Relaxed crystal structures

PbZnB2O5 (C2), relaxed in r2SCAN:
{"group": "C2", "cell": {"a": 6.191, "b": 9.144, "c": 3.966, "beta": 100.19}, "sites": [["Pb", "2a", 0, 0, 0], ["Zn", "2b", 0, 0.4226, 0.5], ["B", "4c", 0.1725, 0.7087, 0.362], ["O", "2b", 0, 0.7725, 0.5], ["O", "4c", 0.2098, 0.3021, 0.803], ["O", "4c", 0.2158, 0.5632, 0.3886]]}

BaLu2ZnO5 (Imm2), relaxed in r2SCAN:
{"group": "Imm2", "cell": {"a": 3.61, "b": 11.633, "c": 5.765}, "sites": [["Ba", "2a", 0, 0, 0], ["Lu", "4d", 0, 0.2043, 0.468], ["Zn", "2b", 0, 0.5, 0.035], ["O", "2a", 0, 0, 0.4479], ["O", "4d", 0, 0.3359, 0.7366], ["O", "4d", 0, 0.3541, 0.2276]]}

BaLu2ZnO5 (Pmmn), relaxed in r2SCAN:
{"group": "Pmmn", "origin": 1, "cell": {"a": 3.63, "b": 11.557, "c": 5.758}, "sites": [["Ba", "2a", 0, 0, 0.2174], ["Lu", "4e", 0, 0.2044, 0.7548], ["Zn", "2b", 0, 0.5, 0.3142], ["O", "2a", 0, 0, 0.7611], ["O", "4e", 0, 0.3418, 0.0175], ["O", "4e", 0, 0.3496, 0.507]]}

ZnTa2O6 (P21/c), relaxed in r2SCAN:
{"group": "P2_1/c", "cell": {"a": 7.977, "b": 4.702, "c": 5.627, "beta": 103.37}, "sites": [["Zn", "2a", 0, 0, 0], ["Ta", "4e", 0.3195, 0.0116, 0.7701], ["O", "4e", 0.118, 0.212, 0.7508], ["O", "4e", 0.2439, 0.7588, 0.0209], ["O", "4e", 0.443, 0.2219, 0.1036]]}

Lu2ZnGeO6 (P21/c), relaxed in r2SCAN:
{"group": "P2_1/n", "cell": {"a": 5.183, "b": 5.532, "c": 7.503, "beta": 89.31}, "sites": [["Lu", "4e", 0.9779, 0.0727, 0.2484], ["Zn", "2c", 0.5, 0, 0.5], ["Ge", "2b", 0.5, 0, 0], ["O", "4e", 0.1214, 0.4537, 0.2631], ["O", "4e", 0.6749, 0.2927, 0.0656], ["O", "4e", 0.703, 0.3202, 0.4438]]}
